Relaxed structures: monolayer TiS3 on Y(10-10)

The learned potential PET-MAD placed the sheet on the contact. DFT then relaxed the sheet and the contact's outer planes.

The sheet on a slab of the contact (S36Ti12Y30), relaxed in r2SCAN+rVV10:
78
Lattice="-6.8021 0 0 -3.4011 -15.0179 0 0 0 30.27" pbc="T T F"
Y -8.843 -12.014 7.173
Y -4.081 -9.011 7.173
Y -6.122 -6.007 7.173
Y -1.36 -3.004 7.173
Y -3.401 0 7.173
Y -5.442 -12.014 8.411
Y -7.482 -9.011 8.411
Y -2.721 -6.007 8.411
Y -4.761 -3.004 8.411
Y 0 0 8.411
Y -7.822 -13.516 10.144
Y -3.061 -10.513 10.144
Y -5.102 -7.509 10.144
Y -7.142 -4.505 10.144
Y -2.381 -1.502 10.144
Y -4.421 -13.516 11.513
Y -6.462 -10.513 11.513
Y -1.7 -7.509 11.513
Y -3.741 -4.505 11.513
Y -5.782 -1.502 11.513
Y -2.764 -10.436 13.308
Y -5.091 -7.486 13.435
Y -2.344 -1.425 13.473
Y -8.488 -14.059 13.795
S -7.268 -11.637 13.939
S -7.78 -8.197 14.129
S -4.982 -2.13 14.07
Y -7.632 -5.517 14.835
Y -5.017 -12.788 14.893
S -4.57 -9.617 15.02
S -1.391 -2.984 15.311
S -6.526 -14.905 15.49
Y -3.885 -4.038 15.706
S -9.606 -13.578 16.199
Y -7.103 -10.004 16.172
Y -6.284 -1.429 16.636
S -5.651 -5.839 16.831
Y -3.815 -8.055 17.116
S -2.294 -5.856 17.066
S -5.868 -12.109 17.262
Ti -7.235 -13.98 17.563
S -2.305 -10.094 17.972
S -4.185 -2.816 18.102
Ti -4.186 -13.526 18.227
S -5.784 -9.228 18.262
S -7.448 -2.877 18.543
S -2.218 -0.203 18.642
Ti -7.313 -5.299 18.682
Ti -4.05 -5.18 18.721
S -9.076 -15.01 18.793
Ti -7.459 -9.897 19.819
Ti -3.959 -9.878 19.808
S -3.928 -7.361 19.939
S -7.468 -7.352 20.01
Ti -5.706 -2.188 20.231
S -4.002 -12.272 20.268
S -7.413 -12.243 20.271
S -2.289 -4.733 20.309
Ti -2.253 -2.211 20.265
S -5.704 -4.77 20.355
S -3.972 -0.724 21.244
S -0.565 -0.714 21.314
S -5.715 -9.593 21.488
S -2.314 -9.548 21.502
Ti -5.713 -6.954 21.755
Ti -2.302 -6.894 21.812
S -3.995 -2.616 21.994
S -0.593 -2.615 22.031
Ti -9.09 -11.923 22.079
Ti -5.741 -11.94 22.088
S -7.387 -5.626 23.049
S -4.028 -5.623 23.031
S -7.421 -13.328 23.296
S -4.011 -13.286 23.311
S -7.393 -7.619 23.464
S -4.02 -7.615 23.453
S -4.011 -11.275 23.724
S -7.411 -11.328 23.777

The sheet on a slab of the contact (S36Ti12Y40), relaxed in r2SCAN+rVV10:
88
Lattice="-6.8021 0 0 -3.4011 -15.0179 0 0 0 33.0265" pbc="T T F"
Y -7.822 -13.516 7.155
Y -3.061 -10.513 7.155
Y -5.102 -7.509 7.155
Y -7.142 -4.505 7.155
Y -2.381 -1.502 7.155
Y -4.421 -13.516 8.297
Y -6.462 -10.513 8.297
Y -1.7 -7.509 8.297
Y -3.741 -4.505 8.297
Y -5.782 -1.502 8.297
Y -8.843 -12.014 10.216
Y -4.081 -9.011 10.216
Y -6.122 -6.007 10.216
Y -1.36 -3.004 10.216
Y -3.401 0 10.216
Y -5.442 -12.014 11.377
Y -7.482 -9.011 11.377
Y -2.721 -6.007 11.377
Y -4.761 -3.004 11.377
Y 0 0 11.377
Y -7.822 -13.516 13.408
Y -3.061 -10.513 13.408
Y -5.102 -7.509 13.408
Y -7.142 -4.505 13.408
Y -2.381 -1.502 13.408
Y -4.421 -13.516 14.545
Y -6.462 -10.513 14.545
Y -1.7 -7.509 14.545
Y -3.741 -4.505 14.545
Y -5.782 -1.502 14.545
S -6.376 -8.191 16.138
S -6.798 -0.091 16.61
Y -3.934 -9.159 16.735
Y -8.12 -13.31 16.766
Y -2.417 -1.401 16.777
Y -6.068 -5.583 17.221
S -4.382 -3.256 17.262
Y -4.583 -12.734 17.473
Y -2.626 -5.686 17.625
S -8.859 -10.897 17.693
S -1.006 -3.456 17.975
S -6.528 -14.288 18.686
S -5.114 -10.475 18.792
Y -6.181 -1.485 18.863
Y -7.426 -9.216 19.343
S -7.657 -6.475 19.505
S -3.255 -13.708 19.581
S -4.369 -5.798 19.643
Ti -3.081 -11.257 20.02
Y -2.84 -3.452 20.015
Ti -5.385 -12.474 20.217
S -4.532 -1.673 20.93
S -1.127 -1.572 20.9
S -7.546 -11.456 21.066
S -2.657 -8.938 21.194
Y -8.007 -14.039 21.284
S -5.887 -8.784 21.422
Ti -5.996 -6.409 21.402
Ti -2.652 -6.439 21.361
S -4.18 -11.685 21.984
S -2.688 -4.271 22.583
S -6.138 -4.273 22.662
Ti -6.292 -1.747 22.686
Ti -2.717 -1.677 22.713
Ti -7.676 -9.391 23.032
S -7.758 -6.859 23.017
S -4.314 -6.893 23.052
S -9.659 -14.435 23.245
S -6.143 -14.325 23.162
Ti -4.28 -9.486 23.197
S -6.052 -10.887 24.198
S -2.515 -10.887 24.209
S -4.492 -2.118 24.29
S -1.09 -2.174 24.382
Ti -7.804 -4.732 24.505
Ti -4.427 -4.73 24.465
S -6.006 -8.975 24.884
S -2.513 -8.965 24.865
Ti -4.525 -14.876 24.986
Ti -7.893 -14.805 24.991
S -6.113 -6.065 25.731
S -2.73 -6.056 25.708
S -6.203 -13.485 26.243
S -9.609 -13.432 26.193
S -6.104 -4.087 26.191
S -2.733 -4.083 26.184
S -2.821 -0.479 26.657
S -6.197 -0.415 26.656
